Relaxed surfaces of Sc4Te5Se (C2/m)

Miller indices refer to the conventional cell with roughly a = 17.8 Å, b = 4.0 Å, c = 8.3 Å, beta = 102.6°. A slab's termination, or an adsorbate's site, needn't be the most stable one. Unless it was free, the lattice is the bulk crystal's, which may come from another functional.

A (100) slab (4 Sc, 1 Se and 5 Te atoms), relaxed in RPBE:
10
Lattice="4.0881 0 0 0 8.4646 0 0 0 20.7494" pbc="T T F"
Te 0 0.302 7.463
Te 0 4.381 7.465
Sc 2.044 2.344 7.706
Sc 0 0.191 10.37
Se 2.044 2.339 10.375
Sc 0 4.488 10.379
Te 2.044 6.571 10.375
Sc 2.044 2.335 13.043
Te 0 0.297 13.285
Te 0 4.376 13.286

A (100) slab with N added as an adsorbate (1 N, 8 Sc, 2 Se and 10 Te atoms), relaxed in RPBE with the first 14 atoms held:
21
Lattice="8.1761 0 0 0 8.4646 0 0 0 20.7494" pbc="T T F"
Te 0 0.302 6.213
Te 4.088 0.302 6.213
Te 0 4.381 6.215
Te 4.088 4.381 6.215
Sc 2.044 2.344 6.456
Sc 6.132 2.344 6.456
Sc 0 0.191 9.12
Sc 4.088 0.191 9.12
Se 2.044 2.339 9.125
Se 6.132 2.339 9.125
Sc 0 4.488 9.129
Sc 4.088 4.488 9.129
Te 2.044 6.571 9.125
Te 6.132 6.571 9.125
Sc 1.757 2.332 11.945
Sc 6.419 2.332 11.945
Te 0 4.698 11.913
Te 4.088 0.464 12.018
Te 4.088 4.215 12.029
Te 0 8.334 12.025
N 0 1.854 12.797

A (100) slab with N added as an adsorbate (1 N, 8 Sc, 2 Se and 10 Te atoms), relaxed in RPBE with the first 14 atoms held:
21
Lattice="8.1761 0 0 0 8.4646 0 0 0 20.7494" pbc="T T F"
Te 0 0.302 6.213
Te 4.088 0.302 6.213
Te 0 4.381 6.215
Te 4.088 4.381 6.215
Sc 2.044 2.344 6.456
Sc 6.132 2.344 6.456
Sc 0 0.191 9.12
Sc 4.088 0.191 9.12
Se 2.044 2.339 9.125
Se 6.132 2.339 9.125
Sc 0 4.488 9.129
Sc 4.088 4.488 9.129
Te 2.044 6.571 9.125
Te 6.132 6.571 9.125
Sc 1.938 2.333 11.908
Sc 6.235 2.332 11.909
Te 0 0.027 11.998
Te 4.085 0.307 12.017
Te 4.088 4.36 12.022
Te 8.174 4.637 12.003
N 8.175 2.327 12.601

A (100) slab with N added as an adsorbate (1 N, 8 Sc, 2 Se and 10 Te atoms), relaxed in RPBE with the first 14 atoms held:
21
Lattice="8.1761 0 0 0 8.4646 0 0 0 20.7494" pbc="T T F"
Te 0 0.302 6.213
Te 4.088 0.302 6.213
Te 0 4.381 6.215
Te 4.088 4.381 6.215
Sc 2.044 2.344 6.456
Sc 6.132 2.344 6.456
Sc 0 0.191 9.12
Sc 4.088 0.191 9.12
Se 2.044 2.339 9.125
Se 6.132 2.339 9.125
Sc 0 4.488 9.129
Sc 4.088 4.488 9.129
Te 2.044 6.571 9.125
Te 6.132 6.571 9.125
N 8.158 0.826 11.125
Sc 1.642 1.996 11.777
Sc 6.505 2.004 11.785
Te 4.076 0.324 12.006
Te 4.071 3.855 11.997
Te 8.17 4.337 12.029
Te 8.165 0.105 13.134

A (100) slab (8 Sc, 2 Se and 10 Te atoms), relaxed in RPBE with the first 14 atoms held:
20
Lattice="8.1761 0 0 0 8.4646 0 0 0 20.7494" pbc="T T F"
Te 0 0.302 6.213
Te 4.088 0.302 6.213
Te 0 4.381 6.215
Te 4.088 4.381 6.215
Sc 2.044 2.344 6.456
Sc 6.132 2.344 6.456
Sc 0 0.191 9.12
Sc 4.088 0.191 9.12
Se 2.044 2.339 9.125
Se 6.132 2.339 9.125
Sc 0 4.488 9.129
Sc 4.088 4.488 9.129
Te 2.044 6.571 9.125
Te 6.132 6.571 9.125
Sc 2.045 2.355 11.795
Sc 6.131 2.355 11.795
Te 0 0.313 12.027
Te 4.088 0.314 12.023
Te 0 4.393 12.035
Te 4.088 4.392 12.036

A (100) slab with H added as an adsorbate (1 H, 8 Sc, 2 Se and 10 Te atoms), relaxed in RPBE with the first 14 atoms held:
21
Lattice="8.1761 0 0 0 8.4646 0 0 0 20.7494" pbc="T T F"
Te 0 0.302 6.213
Te 4.088 0.302 6.213
Te 0 4.381 6.215
Te 4.088 4.381 6.215
Sc 2.044 2.344 6.456
Sc 6.132 2.344 6.456
Sc 0 0.191 9.12
Sc 4.088 0.191 9.12
Se 2.044 2.339 9.125
Se 6.132 2.339 9.125
Sc 0 4.488 9.129
Sc 4.088 4.488 9.129
Te 2.044 6.571 9.125
Te 6.132 6.571 9.125
Sc 2.238 2.377 11.761
Sc 5.938 2.376 11.761
Te 4.088 0.251 12.093
Te 0 4.169 12.104
Te 4.089 4.467 12.092
Te 0.001 0.513 12.281
H 0.006 7.285 12.355

A (100) slab with H added as an adsorbate (1 H, 8 Sc, 2 Se and 10 Te atoms), relaxed in RPBE with the first 14 atoms held:
21
Lattice="8.1761 0 0 0 8.4646 0 0 0 20.7494" pbc="T T F"
Te 0 0.302 6.213
Te 4.088 0.302 6.213
Te 0 4.381 6.215
Te 4.088 4.381 6.215
Sc 2.044 2.344 6.456
Sc 6.132 2.344 6.456
Sc 0 0.191 9.12
Sc 4.088 0.191 9.12
Se 2.044 2.339 9.125
Se 6.132 2.339 9.125
Sc 0 4.488 9.129
Sc 4.088 4.488 9.129
Te 2.044 6.571 9.125
Te 6.132 6.571 9.125
Sc 2.15 2.24 11.754
Sc 6.078 2.245 11.776
Te 4.094 0.226 12.071
Te 0.025 0.372 12.095
Te 4.109 4.347 12.107
Te 7.941 4.536 12.177
H 1.425 4.136 12.582

A (100) slab with H added as an adsorbate (1 H, 8 Sc, 2 Se and 10 Te atoms), relaxed in RPBE with the first 14 atoms held:
21
Lattice="8.1761 0 0 0 8.4646 0 0 0 20.7494" pbc="T T F"
Te 0 0.302 6.213
Te 4.088 0.302 6.213
Te 0 4.381 6.215
Te 4.088 4.381 6.215
Sc 2.044 2.344 6.456
Sc 6.132 2.344 6.456
Sc 0 0.191 9.12
Sc 4.088 0.191 9.12
Se 2.044 2.339 9.125
Se 6.132 2.339 9.125
Sc 0 4.488 9.129
Sc 4.088 4.488 9.129
Te 2.044 6.571 9.125
Te 6.132 6.571 9.125
Sc 2.044 2.225 11.758
Sc 6.132 2.274 11.782
Te 4.101 0.288 12.073
Te 8.164 0.288 12.073
Te 4.095 4.411 12.131
Te 8.169 4.411 12.131
H 2.044 4.221 12.347

A (100) slab with OH added as an adsorbate (1 H, 1 O, 8 Sc, 2 Se and 10 Te atoms), relaxed in RPBE with the first 14 atoms held:
22
Lattice="8.1761 0 0 0 8.4646 0 0 0 20.7494" pbc="T T F"
Te 0 0.302 6.213
Te 4.088 0.302 6.213
Te 0 4.381 6.215
Te 4.088 4.381 6.215
Sc 2.044 2.344 6.456
Sc 6.132 2.344 6.456
Sc 0 0.191 9.12
Sc 4.088 0.191 9.12
Se 2.044 2.339 9.125
Se 6.132 2.339 9.125
Sc 0 4.488 9.129
Sc 4.088 4.488 9.129
Te 2.044 6.571 9.125
Te 6.132 6.571 9.125
Sc 6.132 2.338 11.798
Te 4.135 0.272 11.991
Te 8.13 0.272 11.991
Te 4.135 4.407 11.998
Te 8.129 4.407 11.998
Sc 2.044 2.341 12.466
O 2.044 2.359 14.318
H 2.044 2.607 15.249

A (100) slab with OH added as an adsorbate (1 H, 1 O, 8 Sc, 2 Se and 10 Te atoms), relaxed in RPBE with the first 14 atoms held:
22
Lattice="8.1761 0 0 0 8.4646 0 0 0 20.7494" pbc="T T F"
Te 0 0.302 6.213
Te 4.088 0.302 6.213
Te 0 4.381 6.215
Te 4.088 4.381 6.215
Sc 2.044 2.344 6.456
Sc 6.132 2.344 6.456
Sc 0 0.191 9.12
Sc 4.088 0.191 9.12
Se 2.044 2.339 9.125
Se 6.132 2.339 9.125
Sc 0 4.488 9.129
Sc 4.088 4.488 9.129
Te 2.044 6.571 9.125
Te 6.132 6.571 9.125
O 0.29 0.738 11.135
H 0.049 0.094 11.822
Sc 1.837 2.139 11.827
Sc 5.948 2.431 11.861
Te 4.059 0.29 12.104
Te 3.896 4.306 12.054
Te 8.078 4.598 12.121
Te 8.021 2.469 14.021
